Relaxed structures from a DFT study of a Si dangling bond (backed by two O and one Ge) near the interface of SiO2 on Ge(001)

They can include metastable forms and reference structures, such as a clean host or a free molecule. Learned potentials proposed many of the starting structures, and made any amorphous part.

A reaction's end (Ge96H5O71Si30, charge +1), relaxed in r2SCAN:
202
Lattice="11.3532 0 0 0 11.3532 0 -0.0758 -0.4005 28.642" pbc="T T T"
O 0.107 5.609 0.281
O 6.33 10.62 0.404
Ge 9.662 10.087 0.684
Ge 6.836 6.836 0.824
Ge 10.34 4.359 0.864
Ge 3.617 3.673 0.973
Ge 6.892 1.067 1.068
Ge 1.974 1.826 1.068
Ge 1.174 6.776 1.084
Ge 4.638 9.878 1.054
Ge 8.511 5.523 2.081
Ge 11.139 8.529 2.088
Ge 0.079 2.734 2.335
Ge 5.441 2.668 2.263
Ge 2.97 11.309 2.292
Ge 2.725 5.451 2.41
Ge 8.575 -0.026 2.465
Ge 5.63 8.201 2.467
Ge 7.062 4.104 3.548
Ge 1.366 9.827 3.544
Ge 9.834 7.023 3.598
Ge 9.979 1.398 3.798
Ge 4.135 6.869 3.813
Ge 7.097 9.777 3.755
Ge 4.254 1.271 3.876
Ge 1.345 4.125 3.887
Ge 8.456 2.771 5.114
Ge 5.666 5.476 5.108
Ge 11.241 5.621 5.124
Ge 2.709 8.391 5.091
Ge 0.03 11.232 5.107
Ge 2.797 2.695 5.238
Ge 8.494 8.361 5.152
Ge 5.674 11.181 5.202
Ge 7.05 6.937 6.539
Ge 4.168 9.778 6.538
Ge 9.939 9.797 6.531
Ge 1.379 1.271 6.605
Ge 7.09 1.297 6.561
Ge 4.254 4.109 6.592
Ge 9.846 4.193 6.554
Ge 1.333 6.989 6.568
Ge 11.287 2.737 7.937
Ge 5.606 8.353 7.93
Ge 8.509 11.217 7.947
Ge 5.656 2.687 8.007
Ge 2.798 5.553 7.952
Ge 8.451 5.564 8.008
Ge 11.303 8.396 8.015
Ge 2.792 11.203 7.998
Ge 7.038 9.788 9.337
Ge 4.219 1.261 9.408
Ge 9.896 1.309 9.357
Ge 1.378 4.123 9.376
Ge 7.058 4.128 9.422
Ge 4.21 6.961 9.384
Ge 9.874 6.971 9.432
Ge 1.37 9.814 9.431
Ge 11.294 -0.078 10.8
Ge 2.789 2.686 10.809
Ge 8.483 2.684 10.799
Ge 5.619 5.545 10.814
Ge 11.322 5.533 10.813
Ge 2.812 8.386 10.801
Ge 8.427 8.403 10.811
Ge 5.638 11.184 10.8
Ge 7.062 1.252 12.201
Ge 4.223 4.099 12.217
Ge 9.918 4.07 12.218
Ge 1.398 6.979 12.202
Ge 7.012 6.981 12.249
Ge 9.833 9.88 12.186
Ge 1.363 1.289 12.264
Ge 4.219 9.785 12.251
Ge 11.299 8.482 13.502
Ge 5.661 2.653 13.61
Ge 2.819 5.532 13.607
Ge 8.466 5.501 13.554
Ge 2.762 -0.175 13.659
Ge 8.423 -0.122 13.706
Ge 11.309 2.682 13.727
Ge 5.591 8.381 13.732
Ge 9.92 6.982 14.815
Ge 4.179 1.272 15.019
Ge 7.105 4.069 15.003
Ge 1.352 4.215 15.078
Ge 4.153 6.947 15.135
Ge 1.362 9.742 15.095
Ge 9.859 1.255 15.168
Ge 7.003 9.803 15.17
Ge 0.371 6.172 16.215
Ge 3.059 3.002 16.307
Ge 8.704 8.443 16.301
Ge 8.811 3.053 16.434
Ge 5.525 5.308 16.358
Ge 2.232 7.844 16.369
Ge 5.534 -0.082 16.514
Ge 11.037 10.883 16.487
H 9.905 4.107 16.586
O 10.023 9.478 16.823
O 4.273 4.168 16.864
O 6.544 1.088 17.372
O 6.471 5.677 17.831
O 10.826 6.012 17.751
O 8.273 7.66 17.818
H 2.512 8.2 17.825
O 4.574 10.422 17.763
O 2.474 2.352 17.855
O 8.375 2.72 18.125
O 5.696 8.079 18.114
O -0.017 -0.042 18.186
Si 6.931 7.086 18.498
Si 7.015 2.001 18.625
O 1.183 4.451 18.788
Si 5.148 9.39 18.88
O 5.913 3.094 19.03
Si 2.248 3.299 19.145
Si 0.097 5.574 19.177
O 8.927 10.667 19.218
Si 10.529 10.755 19.483
O 3.576 4.083 19.596
O 6.391 10.022 19.669
O 0.777 6.884 19.851
O 4.015 8.909 19.907
O 10.963 9.258 19.91
O 7.234 1.128 19.96
O 10.331 4.955 20.148
O 7.233 7.046 20.112
Si 7.623 10.929 20.131
Si 5.048 3.82 20.159
O 1.766 2.392 20.395
O 5.577 5.258 20.611
O 10.824 0.427 20.697
Si 0.447 8.191 20.749
O 9.51 2.66 21.226
O 1.812 8.907 21.249
Si 6.869 5.94 21.257
Si 3.352 8.429 21.291
Si 9.542 4.271 21.372
O 8.043 4.844 21.38
O 3.341 6.807 21.445
O 4.986 2.959 21.532
O 7.912 10.618 21.681
O 1.688 4.563 21.83
Si 10.428 1.472 21.854
Si 1.642 2.915 21.926
O 11.05 7.658 22.093
O 0.35 2.19 22.531
Si 2.676 5.718 22.454
O 4.137 9.14 22.512
O 10.289 4.61 22.777
O 6.514 6.479 22.766
O 2.845 2.488 22.908
Si 4.238 3.308 22.927
O 9.684 0.654 23.039
Si 8.202 0.03 23.072
O 3.892 4.884 23.145
O 7.19 1.271 23.297
O 4.824 0.204 23.474
O 1.775 6.591 23.48
Si 0.368 7.403 23.549
Si 4.309 10.067 23.82
Si 5.818 1.289 24.135
O 5.175 2.768 24.11
Si 9.914 5.172 24.237
O 8.33 5.391 24.245
O 0.627 8.845 24.218
O 7.973 10.302 24.245
Si 7.044 6.336 24.309
O 10.699 6.562 24.47
O 2.883 10.239 24.546
O 7.476 7.795 24.841
O 5.449 9.424 24.783
Si 7.033 9.316 25.1
Si 1.636 9.522 25.259
O 10.233 4.164 25.47
O 6.109 5.646 25.477
O 6.127 0.964 25.704
O 8.333 2.411 26.052
O 2.255 8.366 26.222
O 0.789 10.57 26.162
Si 9.211 3.66 26.617
Si 6.915 1.962 26.702
H 10.386 7.727 26.68
O 7.322 9.709 26.653
O 6.032 3.318 26.895
Si 6.517 4.876 26.864
O 8.149 4.849 27.032
H 10.363 7.539 27.401
Si 2.486 8.396 27.808
Si 0.721 10.808 27.758
O 9.944 3.161 27.966
O 1.474 0.851 28.078
O 7.245 1.231 28.108
O 4.017 8.845 28.143
H 3.855 3.641 28.176
O 5.874 5.532 28.214
Si 7.47 9.312 28.184
O 2.164 6.957 28.434
O 7.299 7.742 28.385
O 10.59 10.838 28.393
O 1.503 9.538 28.463

A reaction's end (Ge96H5O71Si30, charge +1), relaxed in r2SCAN:
202
Lattice="11.3532 0 0 0 11.3532 0 -0.0758 -0.4005 28.642" pbc="T T T"
O 11.291 5.734 0.349
O 5.648 11.235 0.325
Ge 9.79 10.079 0.732
Ge 6.947 6.853 0.807
Ge 10.289 4.373 0.895
Ge 6.694 1.127 1.034
Ge 3.625 3.68 1.018
Ge 4.501 10.078 1.006
Ge 1.98 1.836 1.086
Ge 1.137 6.785 1.137
Ge 8.452 5.456 2.178
Ge 11.19 8.56 2.183
Ge 0.068 2.745 2.313
Ge 5.449 2.736 2.34
Ge 5.686 8.409 2.29
Ge 8.422 11.311 2.307
Ge 2.709 5.457 2.412
Ge 2.856 11.3 2.359
Ge 9.822 7.028 3.607
Ge 9.907 1.348 3.676
Ge 7.005 4.112 3.66
Ge 4.216 6.939 3.667
Ge 1.341 9.854 3.651
Ge 7.11 9.801 3.75
Ge 4.223 1.279 3.87
Ge 1.335 4.125 3.892
Ge 8.456 2.733 5.099
Ge 5.638 5.554 5.114
Ge 11.231 5.62 5.125
Ge 2.769 8.4 5.058
Ge 11.305 11.258 5.112
Ge 2.782 2.697 5.246
Ge 8.483 8.37 5.154
Ge 5.661 11.197 5.189
Ge 9.837 4.18 6.539
Ge 1.355 7 6.533
Ge 4.175 9.789 6.54
Ge 9.904 9.816 6.544
Ge 1.338 1.288 6.597
Ge 7.077 1.299 6.563
Ge 4.227 4.147 6.576
Ge 7.034 6.97 6.552
Ge 11.274 2.753 7.948
Ge 5.601 8.378 7.949
Ge 5.641 2.715 7.982
Ge 2.779 5.568 7.956
Ge 8.438 5.565 7.988
Ge 11.312 8.412 7.985
Ge 2.768 11.213 7.976
Ge 8.481 11.225 7.967
Ge 4.201 1.281 9.382
Ge 9.883 1.321 9.362
Ge 1.363 4.14 9.383
Ge 7.046 4.138 9.412
Ge 4.199 6.975 9.384
Ge 9.874 6.98 9.402
Ge 1.359 9.826 9.422
Ge 7.022 9.803 9.36
Ge 5.614 -0.146 10.796
Ge 11.286 -0.067 10.8
Ge 2.779 2.696 10.801
Ge 8.47 2.699 10.797
Ge 5.609 5.552 10.807
Ge 11.305 5.554 10.811
Ge 2.801 8.402 10.796
Ge 8.431 8.41 10.803
Ge 7.05 1.264 12.194
Ge 4.214 4.104 12.212
Ge 9.901 4.089 12.216
Ge 1.388 6.999 12.195
Ge 7.008 6.987 12.236
Ge 4.197 9.806 12.25
Ge 9.825 9.893 12.187
Ge 1.358 1.302 12.265
Ge 11.301 8.506 13.503
Ge 5.654 2.656 13.607
Ge 2.805 5.542 13.592
Ge 8.453 5.516 13.562
Ge 2.753 -0.154 13.679
Ge 8.408 -0.107 13.706
Ge 11.297 2.699 13.718
Ge 5.579 8.387 13.704
Ge 9.925 7 14.807
Ge 4.189 1.281 15.043
Ge 7.084 4.073 15.002
Ge 1.344 4.227 15.069
Ge 4.141 6.959 15.111
Ge 1.345 9.77 15.116
Ge 6.978 9.801 15.15
Ge 9.848 1.283 15.166
Ge 0.376 6.192 16.205
Ge 3.05 3.017 16.304
Ge 5.492 5.311 16.338
Ge 8.701 8.471 16.267
Ge 8.795 3.074 16.441
Ge 2.234 7.862 16.36
Ge 5.532 -0.105 16.54
Ge 11.016 10.925 16.51
H 9.873 4.144 16.601
O 9.972 9.542 16.836
O 4.227 4.206 16.906
O 6.634 0.995 17.381
O 2.448 2.33 17.834
O 6.475 5.688 17.781
O 10.854 6.053 17.757
O 8.272 7.668 17.772
H 2.525 8.193 17.82
O 4.586 10.438 17.831
O 8.374 2.721 18.136
O 5.697 8.094 18.125
O 11.282 0.01 18.217
Si 6.938 7.091 18.452
Si 7.044 1.943 18.628
O 1.26 4.5 18.73
Si 5.161 9.387 18.931
O 5.878 2.983 18.999
Si 2.212 3.264 19.128
Si 0.143 5.578 19.16
O 8.945 10.581 19.339
Si 10.549 10.737 19.525
O 3.558 3.922 19.7
O 6.4 10.003 19.74
O 0.821 6.859 19.887
O 11.076 9.248 19.867
O 7.285 1.105 19.984
O 4.051 8.888 19.978
O 10.385 4.894 20.1
O 7.267 7.024 20.058
Si 5.075 3.741 20.152
Si 7.632 10.902 20.213
O 1.583 2.4 20.343
O 5.596 5.22 20.462
O 10.842 0.357 20.784
Si 0.497 8.182 20.76
Si 6.881 5.88 21.145
O 9.544 2.618 21.223
Si 9.568 4.233 21.314
O 8.063 4.794 21.285
O 1.854 8.873 21.318
Si 3.394 8.392 21.359
O 3.369 6.767 21.485
O 5.143 2.984 21.587
O 1.668 4.541 21.84
O 7.864 10.627 21.786
Si 10.44 1.441 21.902
Si 1.613 2.893 21.889
O 11.045 7.678 22.085
Si 2.66 5.685 22.471
O 0.361 2.165 22.583
O 6.484 6.395 22.648
O 4.178 9.07 22.609
O 2.891 2.42 22.743
O 10.3 4.612 22.72
Si 4.254 3.271 22.91
O 9.664 0.669 23.101
Si 8.18 0.051 23.165
O 3.862 4.831 23.164
O 7.171 1.291 23.399
O 1.747 6.571 23.481
Si 0.352 7.408 23.544
O 4.853 0.134 23.572
Si 4.334 10.001 23.921
Si 5.791 1.27 24.228
O 5.09 2.719 24.163
Si 9.906 5.163 24.173
O 8.312 5.335 24.166
Si 7.043 6.307 24.167
O 0.609 8.846 24.223
O 10.655 6.567 24.441
O 7.96 10.35 24.378
O 7.518 7.778 24.615
O 2.895 10.183 24.618
O 5.472 9.379 24.915
Si 7.069 9.237 25.131
Si 1.609 9.496 25.294
O 10.231 4.169 25.42
O 6.098 5.694 25.371
O 6.099 1.001 25.808
O 8.282 2.485 26.044
O 2.173 8.311 26.247
O 0.765 10.56 26.19
Si 9.217 3.69 26.578
H 9.813 8.208 26.558
O 7.489 9.282 26.723
Si 6.886 2.042 26.76
Si 6.487 4.963 26.771
O 6.011 3.427 26.883
O 8.156 4.947 26.94
Si 8.739 8.601 27.495
H 8.435 6.291 27.64
Si 2.425 8.356 27.833
Si 0.751 10.828 27.789
O 9.924 3.249 27.945
O 1.579 0.834 28.073
O 5.948 5.78 28.078
O 7.261 1.456 28.2
H 3.889 3.639 28.224
O 8.258 7.127 28.197
O 3.932 8.823 28.174
O 2.082 6.911 28.433
O 1.434 9.499 28.477
O 10.657 10.95 28.504

A reaction's end (Ge96H5O71Si30, charge +1), relaxed in r2SCAN:
202
Lattice="11.3532 0 0 0 11.3532 0 -0.0758 -0.4005 28.642" pbc="T T T"
O 0.105 5.614 0.278
O 6.33 10.622 0.402
Ge 9.662 10.089 0.682
Ge 6.835 6.838 0.822
Ge 10.34 4.362 0.861
Ge 3.616 3.675 0.971
Ge 6.892 1.069 1.066
Ge 1.974 1.828 1.066
Ge 1.173 6.779 1.083
Ge 4.639 9.88 1.052
Ge 8.511 5.525 2.079
Ge 11.139 8.532 2.087
Ge 0.079 2.737 2.333
Ge 5.441 2.67 2.26
Ge 2.97 11.311 2.29
Ge 2.725 5.454 2.408
Ge 8.576 -0.024 2.462
Ge 5.629 8.203 2.465
Ge 7.062 4.106 3.546
Ge 1.366 9.829 3.542
Ge 9.834 7.025 3.596
Ge 9.979 1.4 3.795
Ge 4.134 6.871 3.811
Ge 7.097 9.78 3.753
Ge 4.254 1.274 3.874
Ge 1.345 4.127 3.885
Ge 8.456 2.773 5.112
Ge 5.665 5.479 5.106
Ge 11.241 5.623 5.122
Ge 2.708 8.393 5.089
Ge 0.03 11.234 5.105
Ge 2.797 2.697 5.236
Ge 8.494 8.363 5.15
Ge 5.674 11.183 5.2
Ge 7.05 6.939 6.537
Ge 4.168 9.78 6.536
Ge 9.939 9.799 6.529
Ge 1.379 1.273 6.603
Ge 7.09 1.3 6.559
Ge 4.254 4.111 6.59
Ge 9.846 4.195 6.552
Ge 1.333 6.991 6.566
Ge 11.287 2.74 7.935
Ge 2.797 5.556 7.95
Ge 5.606 8.355 7.928
Ge 8.509 11.219 7.945
Ge 5.656 2.69 8.004
Ge 8.451 5.567 8.005
Ge 11.303 8.399 8.013
Ge 2.792 11.205 7.996
Ge 7.038 9.79 9.335
Ge 4.219 1.264 9.406
Ge 9.896 1.311 9.355
Ge 1.378 4.125 9.374
Ge 7.058 4.13 9.42
Ge 4.21 6.964 9.382
Ge 9.874 6.973 9.43
Ge 1.37 9.816 9.429
Ge 11.293 -0.076 10.798
Ge 2.789 2.688 10.807
Ge 8.483 2.686 10.797
Ge 5.619 5.547 10.811
Ge 11.322 5.536 10.811
Ge 2.812 8.388 10.799
Ge 8.427 8.405 10.809
Ge 5.638 11.186 10.797
Ge 7.062 1.254 12.199
Ge 4.223 4.101 12.215
Ge 9.918 4.072 12.216
Ge 1.398 6.982 12.2
Ge 7.012 6.983 12.247
Ge 4.219 9.787 12.249
Ge 9.833 9.883 12.184
Ge 1.363 1.291 12.262
Ge 11.3 8.485 13.5
Ge 5.662 2.656 13.608
Ge 2.819 5.535 13.604
Ge 8.466 5.504 13.552
Ge 2.762 -0.173 13.658
Ge 8.423 -0.12 13.704
Ge 11.309 2.684 13.725
Ge 5.591 8.383 13.73
Ge 9.92 6.984 14.813
Ge 4.179 1.275 15.016
Ge 7.105 4.071 15.002
Ge 1.352 4.218 15.075
Ge 4.153 6.949 15.133
Ge 1.362 9.744 15.093
Ge 9.859 1.257 15.165
Ge 7.003 9.805 15.169
Ge 0.371 6.174 16.213
Ge 3.059 3.005 16.304
Ge 8.704 8.445 16.299
Ge 8.812 3.055 16.431
Ge 5.525 5.311 16.357
Ge 2.232 7.846 16.366
Ge 5.534 -0.079 16.512
Ge 11.037 10.886 16.485
H 9.905 4.109 16.582
O 10.023 9.48 16.821
O 4.272 4.17 16.863
O 6.545 1.09 17.369
O 10.826 6.014 17.749
O 6.47 5.68 17.83
O 8.274 7.661 17.816
H 2.512 8.202 17.823
O 4.573 10.426 17.762
O 2.474 2.354 17.852
O 8.377 2.721 18.122
O 5.698 8.084 18.11
O -0.018 -0.039 18.184
Si 6.931 7.09 18.496
Si 7.016 2.003 18.623
O 1.188 4.457 18.783
Si 5.147 9.393 18.878
O 5.916 3.097 19.027
Si 2.249 3.301 19.142
Si 0.099 5.576 19.174
O 8.926 10.666 19.216
Si 10.527 10.757 19.481
O 3.577 4.082 19.597
O 6.388 10.026 19.67
O 0.777 6.887 19.848
O 4.014 8.909 19.904
O 10.963 9.26 19.909
O 7.236 1.131 19.958
O 10.335 4.953 20.145
O 7.232 7.05 20.11
Si 7.622 10.931 20.13
Si 5.051 3.821 20.158
O 1.761 2.395 20.39
O 5.578 5.26 20.609
O 10.822 0.429 20.695
Si 0.447 8.193 20.747
O 9.508 2.662 21.226
O 1.813 8.909 21.247
Si 6.87 5.943 21.254
Si 3.352 8.43 21.288
Si 9.543 4.273 21.369
O 8.045 4.849 21.376
O 3.341 6.809 21.443
O 4.991 2.961 21.531
O 7.912 10.621 21.68
O 1.688 4.565 21.828
Si 10.427 1.474 21.852
Si 1.641 2.916 21.922
O 11.05 7.66 22.091
O 0.349 2.192 22.529
Si 2.676 5.72 22.452
O 4.138 9.142 22.509
O 10.289 4.612 22.774
O 6.514 6.481 22.764
O 2.846 2.489 22.9
Si 4.239 3.309 22.924
O 9.684 0.656 23.038
Si 8.202 0.033 23.071
O 3.892 4.885 23.142
O 7.189 1.274 23.297
O 4.825 0.205 23.472
O 1.775 6.592 23.478
Si 0.368 7.404 23.547
Si 4.31 10.068 23.817
Si 5.817 1.291 24.134
O 5.173 2.769 24.11
Si 9.914 5.173 24.235
O 8.33 5.391 24.242
O 0.627 8.846 24.216
O 7.973 10.304 24.244
Si 7.044 6.337 24.307
O 10.699 6.564 24.468
O 2.883 10.239 24.543
O 7.477 7.797 24.839
O 5.449 9.424 24.78
Si 7.033 9.317 25.098
Si 1.637 9.523 25.257
O 10.233 4.166 25.468
O 6.109 5.648 25.475
O 6.127 0.966 25.703
O 8.333 2.412 26.051
O 2.255 8.368 26.221
O 0.79 10.571 26.16
Si 9.211 3.662 26.615
Si 6.915 1.964 26.701
H 10.367 7.754 26.69
O 7.321 9.711 26.651
O 6.032 3.32 26.893
Si 6.517 4.878 26.861
O 8.15 4.851 27.03
H 10.361 7.511 27.394
Si 2.486 8.398 27.807
Si 0.721 10.81 27.756
O 9.945 3.163 27.964
O 1.473 0.853 28.075
O 7.245 1.233 28.107
O 4.018 8.847 28.141
H 3.855 3.643 28.174
O 5.874 5.534 28.212
Si 7.47 9.314 28.182
O 2.164 6.959 28.433
O 7.298 7.744 28.384
O 10.589 10.838 28.389
O 1.504 9.54 28.461

A reaction's end (Ge96H5O71Si30, charge +1), relaxed in HSE06:
202
Lattice="11.3532 0 0 0 11.3532 0 -0.0758 -0.4005 28.642" pbc="T T T"
O 11.32 5.715 0.379
O 5.652 11.211 0.371
Ge 9.849 10.103 0.683
Ge 6.948 6.865 0.809
Ge 10.281 4.388 0.916
Ge 6.695 1.111 1.055
Ge 2.005 1.847 1.111
Ge 3.652 3.685 1.051
Ge 4.519 10.048 1.053
Ge 1.142 6.783 1.157
Ge 8.436 5.47 2.179
Ge 11.191 8.568 2.183
Ge 0.065 2.741 2.313
Ge 5.665 8.34 2.321
Ge 8.44 11.279 2.287
Ge 5.463 2.724 2.373
Ge 2.718 5.46 2.435
Ge 2.863 11.293 2.374
Ge 9.819 7.024 3.602
Ge 9.901 1.334 3.67
Ge 7.023 4.112 3.67
Ge 4.196 6.941 3.713
Ge 1.34 9.847 3.662
Ge 7.1 9.776 3.732
Ge 4.224 1.271 3.889
Ge 1.329 4.119 3.896
Ge 8.456 2.72 5.101
Ge 5.636 5.542 5.122
Ge 11.225 5.621 5.122
Ge 2.751 8.394 5.084
Ge 8.479 8.365 5.15
Ge 11.297 11.252 5.111
Ge 5.67 11.181 5.186
Ge 2.777 2.693 5.251
Ge 9.835 4.173 6.534
Ge 1.339 6.994 6.545
Ge 4.174 9.784 6.541
Ge 9.896 9.809 6.542
Ge 1.33 1.281 6.596
Ge 7.074 1.289 6.562
Ge 4.224 4.14 6.582
Ge 7.031 6.965 6.551
Ge 11.268 2.748 7.945
Ge 5.596 8.371 7.948
Ge 5.636 2.704 7.98
Ge 2.771 5.562 7.956
Ge 8.433 5.556 7.983
Ge 11.296 8.405 7.988
Ge 2.762 11.207 7.972
Ge 8.475 11.217 7.967
Ge 4.192 1.274 9.377
Ge 9.876 1.317 9.358
Ge 1.355 4.134 9.38
Ge 7.038 4.131 9.407
Ge 4.191 6.969 9.381
Ge 9.861 6.973 9.4
Ge 1.35 9.821 9.416
Ge 7.012 9.798 9.357
Ge 5.601 -0.152 10.793
Ge 11.276 -0.073 10.794
Ge 2.77 2.689 10.793
Ge 8.46 2.693 10.791
Ge 5.601 5.546 10.8
Ge 11.293 5.547 10.804
Ge 2.79 8.397 10.789
Ge 8.418 8.402 10.796
Ge 7.036 1.26 12.188
Ge 4.204 4.096 12.2
Ge 9.889 4.085 12.209
Ge 1.374 6.993 12.185
Ge 6.996 6.984 12.227
Ge 4.182 9.801 12.245
Ge 9.809 9.887 12.176
Ge 1.35 1.297 12.255
Ge 11.285 8.499 13.491
Ge 5.642 2.656 13.601
Ge 2.791 5.533 13.573
Ge 8.438 5.513 13.551
Ge 2.739 -0.159 13.673
Ge 8.388 -0.118 13.694
Ge 11.284 2.69 13.702
Ge 5.566 8.382 13.693
Ge 9.908 6.995 14.797
Ge 4.177 1.278 15.034
Ge 7.069 4.08 14.997
Ge 1.332 4.217 15.049
Ge 9.835 1.272 15.141
Ge 4.128 6.949 15.086
Ge 1.325 9.765 15.102
Ge 6.957 9.794 15.145
Ge 0.372 6.185 16.175
Ge 3.037 3.015 16.288
Ge 5.466 5.31 16.334
Ge 2.224 7.856 16.327
Ge 8.68 8.461 16.262
Ge 8.791 3.069 16.408
Ge 5.518 -0.1 16.54
Ge 10.985 10.909 16.489
H 9.878 4.135 16.558
O 9.929 9.547 16.837
O 4.217 4.191 16.889
O 6.622 0.989 17.389
O 2.434 2.347 17.826
O 6.398 5.712 17.802
O 10.885 6.055 17.752
O 8.237 7.64 17.754
H 2.511 8.172 17.794
O 4.57 10.466 17.846
O 8.377 2.722 18.105
O 5.685 8.138 18.137
O 11.24 0.008 18.196
Si 6.898 7.105 18.45
Si 7.063 1.939 18.616
O 1.299 4.529 18.765
Si 5.132 9.417 18.943
O 5.906 2.974 19.026
Si 2.235 3.271 19.124
Si 0.17 5.601 19.149
O 8.924 10.517 19.357
Si 10.518 10.76 19.51
O 3.586 3.912 19.702
O 6.347 10.039 19.784
O 0.816 6.893 19.895
O 11.106 9.307 19.914
O 7.341 1.106 19.967
O 4.01 8.89 19.977
O 10.421 4.927 20.108
O 7.215 7.052 20.062
Si 5.094 3.721 20.171
Si 7.62 10.897 20.219
O 1.61 2.396 20.334
O 5.62 5.188 20.514
O 10.78 0.431 20.735
Si 0.504 8.208 20.763
Si 6.875 5.918 21.166
O 9.529 2.698 21.281
Si 9.593 4.303 21.318
O 8.113 4.901 21.323
Si 3.405 8.393 21.374
O 1.852 8.848 21.4
O 3.363 6.769 21.528
O 5.127 2.955 21.599
O 1.682 4.526 21.834
O 7.859 10.64 21.79
Si 10.417 1.48 21.891
Si 1.624 2.878 21.877
O 11.037 7.695 22.101
Si 2.67 5.653 22.474
O 0.353 2.182 22.562
O 4.213 9.066 22.601
O 10.354 4.714 22.729
O 6.469 6.423 22.67
O 2.879 2.403 22.756
Si 4.247 3.242 22.924
O 9.661 0.692 23.083
Si 8.181 0.065 23.162
O 3.855 4.806 23.179
O 7.17 1.298 23.409
O 1.704 6.504 23.497
Si 0.427 7.465 23.499
O 4.869 0.126 23.584
Si 4.376 9.987 23.919
O 8.296 5.354 24.147
Si 5.798 1.264 24.25
O 5.077 2.7 24.173
Si 9.842 5.073 24.182
Si 7.02 6.338 24.192
O 0.612 8.826 24.294
O 7.992 10.355 24.361
O 10.617 6.611 24.478
O 7.582 7.791 24.594
O 2.921 10.144 24.591
O 5.519 9.359 24.892
Si 7.117 9.245 25.134
H 10.279 7.112 25.251
Si 1.658 9.51 25.336
O 10.222 4.16 25.432
O 6.113 5.74 25.403
O 6.11 0.997 25.818
O 8.311 2.441 26.074
O 0.821 10.589 26.196
O 2.206 8.313 26.264
Si 9.193 3.68 26.626
H 9.673 7.966 26.642
O 7.54 9.31 26.699
Si 6.886 2.051 26.772
O 6.022 3.437 26.833
Si 6.526 4.978 26.803
O 8.164 4.919 26.91
Si 8.652 8.535 27.595
Si 0.81 10.865 27.804
Si 2.446 8.352 27.862
O 9.947 3.255 27.962
O 1.655 0.852 28.081
O 5.942 5.729 28.112
O 7.216 1.478 28.222
O 3.945 8.8 28.214
H 3.918 3.634 28.252
O 2.054 6.913 28.427
O 10.726 -0.352 28.517
O 8.051 7.37 28.494
O 1.464 9.515 28.469
